Relaxed structures from a DFT study of Sn at the coincidence interface of Mo(110) with TiN(001)

They can include metastable forms and reference structures, such as a clean host or a free molecule. Learned potentials proposed many of the starting structures, and made any amorphous part.

A slab (Mo69N40SnTi40), relaxed in r2SCAN with the first 32 atoms held:
150
Lattice="8.1857 0 0 1.819 10.29 0 0 0 33.25" pbc="T T F"
N 4.089 0.005 12.863
N 6.086 2.062 12.922
N 3.911 8.238 12.922
N 8.182 0.005 13.041
Ti 6.168 0.064 13.035
Ti 4.034 2.011 12.991
Ti 6.02 4.098 13.034
Ti 3.977 6.202 13.034
Ti 5.963 8.289 12.991
Ti 3.829 10.236 13.035
N 2.019 2.01 13.082
Ti 8.172 2.113 13.133
N 4.009 4.092 13.115
N 8.086 4.113 13.121
Ti 1.993 4.152 13.093
Ti 8.005 6.148 13.093
N 1.911 6.187 13.121
N 5.988 6.208 13.115
Ti 1.825 8.187 13.133
N 7.979 8.29 13.082
Mo 4.084 3.924 15.32
Mo 5.913 6.376 15.32
Mo 2.296 1.404 15.428
Mo 7.701 8.896 15.428
Mo 7.676 1.217 15.636
Mo 5.024 1.285 15.592
Mo 6.889 3.854 15.612
Mo 3.108 6.446 15.612
Mo 4.973 9.015 15.592
Mo 2.321 9.083 15.636
Mo 1.295 3.851 15.683
Mo 8.702 6.449 15.683
N 2.042 0.005 6.498
N 6.136 0.005 6.498
N 4.043 2.067 6.505
N 8.138 2.067 6.509
N 1.952 4.123 6.532
N 6.045 4.124 6.524
N 3.952 6.176 6.524
N 8.045 6.177 6.532
N 1.859 8.233 6.509
N 5.954 8.233 6.505
Ti 4.089 0.005 6.669
Ti 8.182 0.005 6.69
Ti 1.997 2.068 6.703
Ti 6.091 2.07 6.685
Ti 3.998 4.124 6.713
Ti 8.091 4.125 6.714
Ti 1.906 6.175 6.714
Ti 5.999 6.176 6.712
Ti 3.906 8.231 6.685
Ti 8 8.232 6.703
Ti 2.038 0.005 8.713
N 4.089 0.005 8.676
Ti 6.14 0.005 8.713
N 8.182 0.005 8.716
N 1.997 2.065 8.735
Ti 4.042 2.066 8.723
N 6.092 2.065 8.701
Ti 8.14 2.064 8.722
Ti 1.952 4.121 8.746
Ti 6.044 4.125 8.739
N 8.091 4.122 8.747
N 1.906 6.178 8.747
Ti 3.953 6.175 8.739
Ti 8.045 6.179 8.746
Ti 1.857 8.236 8.722
N 3.905 8.235 8.701
Ti 5.955 8.234 8.722
N 8.001 8.235 8.735
N 3.998 4.122 8.752
N 6 6.178 8.751
Ti 4.089 0.005 10.83
Ti 6.102 2.06 10.843
Ti 3.895 8.24 10.843
N 2.038 0.004 10.872
N 6.14 0.005 10.872
Ti 8.182 0.005 10.861
Ti 1.989 2.057 10.879
N 4.042 2.064 10.872
N 8.141 2.062 10.904
N 1.95 4.12 10.932
Ti 3.994 4.117 10.909
N 6.046 4.125 10.903
Ti 8.098 4.114 10.885
Ti 1.9 6.187 10.885
N 3.951 6.176 10.903
Ti 6.003 6.183 10.908
N 8.047 6.18 10.932
N 1.856 8.238 10.904
N 5.956 8.236 10.872
Ti 8.008 8.243 10.879
Mo 4.087 0.004 17.678
Mo 3.178 2.602 17.728
Mo 5.88 2.58 17.712
Mo 5.003 5.149 17.714
Mo 4.115 7.717 17.712
Mo 6.82 7.698 17.724
Mo 1.367 0.044 17.775
Mo 0.46 2.551 17.787
Mo 2.302 5.14 17.773
Mo 7.698 5.155 17.766
Mo 9.537 7.747 17.788
Mo 8.631 10.254 17.781
Mo 2.289 1.286 19.975
Mo 4.995 1.293 19.98
Mo 7.712 1.29 19.989
Mo 4.103 3.849 19.974
Mo 1.361 3.865 19.985
Mo 6.819 3.86 19.978
Mo 3.187 6.429 19.966
Mo 5.898 6.431 19.968
Mo 8.64 6.442 19.976
Mo 2.29 9.002 19.982
Mo 5.003 9.002 19.969
Mo 7.707 9.012 19.971
Mo 1.37 0.006 22.205
Mo 4.098 0.021 22.221
Mo 0.462 2.573 22.208
Mo 3.178 2.579 22.216
Mo 5.892 2.56 22.236
Mo 2.278 5.147 22.193
Mo 5 5.14 22.205
Mo 7.711 5.129 22.21
Mo 4.099 7.736 22.213
Mo 6.822 7.715 22.195
Mo 9.546 7.712 22.189
Mo 8.652 10.286 22.188
Mo 7.734 1.321 24.394
Mo 1.352 3.865 24.428
Mo 3.2 6.418 24.433
Mo 5.92 6.434 24.433
Mo 8.653 6.429 24.437
Mo 4.991 9.008 24.447
Mo 7.689 9.005 24.383
Mo 2.307 1.265 24.457
Mo 5.039 1.273 24.45
Mo 4.097 3.843 24.466
Mo 6.813 3.881 24.463
Mo 2.25 9.029 24.459
Mo 5.009 5.208 26.541
Mo 7.747 5.24 26.519
Mo 1.411 7.695 26.501
Mo 4.128 7.654 26.531
Mo 6.841 7.742 26.521
Mo 3.196 10.25 26.476
Mo 0.523 2.552 26.552
Mo 2.954 2.654 26.586
Mo 2.298 5.102 26.599
Sn 6.666 0.11 26.815
